Relaxed structures: Fm-3m Al(110) on Cmc21 HfGeTe4(010)

4 cells of Al(110) on 1 of HfGeTe4(010), with [001] along [100]; the film is strained by +0.1% and −1.9% in the plane and +1.0% along its normal. The learned potential PET-MAD placed the film on the substrate, for up to three pairs of terminations. DFT then relaxed up to 6 Å on each side of the interface, with the rest of the substrate held and the rest of the film rigid, and the same atoms of each slab alone.

The interface (Al36Ge6Hf6Te24), relaxed in r2SCAN+rVV10:
72
Lattice="3.9803 0 0 0 11.0356 0 0 0 50.4" pbc="T T F"
Te 0.003 10.693 6.804
Te 0.002 2.099 8.05
Te 1.984 8.017 8.392
Hf 1.988 0.031 8.931
Te 1.99 4.679 10.057
Ge 3.978 7.636 10.156
Ge 1.988 2.111 10.834
Te 3.98 10.209 10.938
Hf 0 5.528 12.058
Te 0 2.525 12.582
Te 1.99 7.589 12.89
Te 1.99 5.193 14.224
Te 1.99 10.711 14.841
Te 1.99 2.071 16.175
Te 0 8.043 16.483
Hf 0 0.01 17.007
Te 0 4.68 18.155
Ge 1.99 7.607 18.23
Ge 0 2.09 18.933
Te 1.99 10.198 19.007
Hf 1.99 5.528 20.156
Te 1.99 2.525 20.679
Te 0 7.589 20.987
Te 0 5.193 22.321
Te 0 10.711 22.938
Te 0 2.071 24.273
Te 1.99 8.043 24.58
Hf 1.99 0.003 25.078
Te 1.99 4.743 26.387
Ge 0 7.669 26.381
Ge 1.99 2.082 26.944
Te 0 10.244 27.08
Hf 0 5.583 28.4
Te 0 2.382 28.704
Te 1.991 7.72 29.168
Te 1.99 4.563 30.345
Al 2.004 8.431 32.032
Al 2.006 0.119 32.323
Al 2.006 2.809 32.405
Al 2.006 5.804 32.599
Al 0.015 9.789 33.588
Al 0.016 1.488 33.675
Al 0.016 7.154 33.666
Al 0.015 4.275 33.757
Al 2.006 0.13 35.123
Al 2.006 8.446 35.111
Al 2.006 2.888 35.182
Al 2.006 5.693 35.247
Al 0.016 1.512 36.548
Al 0.016 9.811 36.519
Al 0.016 4.288 36.561
Al 0.016 7.07 36.577
Al 2.006 0.153 38.017
Al 2.006 2.912 38.017
Al 2.006 5.671 38.017
Al 2.006 8.43 38.017
Al 0.015 1.529 39.467
Al 0.015 4.288 39.467
Al 0.015 7.047 39.467
Al 0.015 9.806 39.467
Al 2.007 0.147 40.849
Al 2.007 2.906 40.849
Al 2.007 5.665 40.849
Al 2.007 8.424 40.849
Al 0.017 1.521 42.327
Al 0.017 4.28 42.327
Al 0.017 7.039 42.327
Al 0.017 9.798 42.327
Al 2.008 0.139 43.665
Al 2.008 2.898 43.665
Al 2.008 5.657 43.665
Al 2.008 8.416 43.665

The strained slab of Fm-3m Al(110) alone (Al36), relaxed in r2SCAN+rVV10:
36
Lattice="3.9803 0 0 0 11.0356 0 0 0 25.6" pbc="T T F"
Al 2.009 0.179 7.149
Al 2.009 2.938 7.149
Al 2.009 5.697 7.149
Al 2.009 8.456 7.149
Al 0.019 1.558 8.45
Al 0.019 4.317 8.45
Al 0.019 7.076 8.45
Al 0.019 9.835 8.45
Al 2.009 0.178 9.924
Al 2.009 2.937 9.924
Al 2.009 5.696 9.924
Al 2.009 8.455 9.924
Al 0.019 1.557 11.325
Al 0.019 4.316 11.325
Al 0.019 7.075 11.325
Al 0.019 9.834 11.325
Al 2.009 0.177 12.792
Al 2.009 2.936 12.792
Al 2.009 5.695 12.792
Al 2.009 8.454 12.792
Al 0.018 1.553 14.242
Al 0.018 4.312 14.242
Al 0.018 7.071 14.242
Al 0.018 9.83 14.242
Al 2.01 0.171 15.624
Al 2.01 2.93 15.624
Al 2.01 5.689 15.624
Al 2.01 8.448 15.624
Al 0.02 1.545 17.102
Al 0.02 4.304 17.102
Al 0.02 7.063 17.102
Al 0.02 9.822 17.102
Al 2.011 0.163 18.44
Al 2.011 2.922 18.44
Al 2.011 5.681 18.44
Al 2.011 8.44 18.44
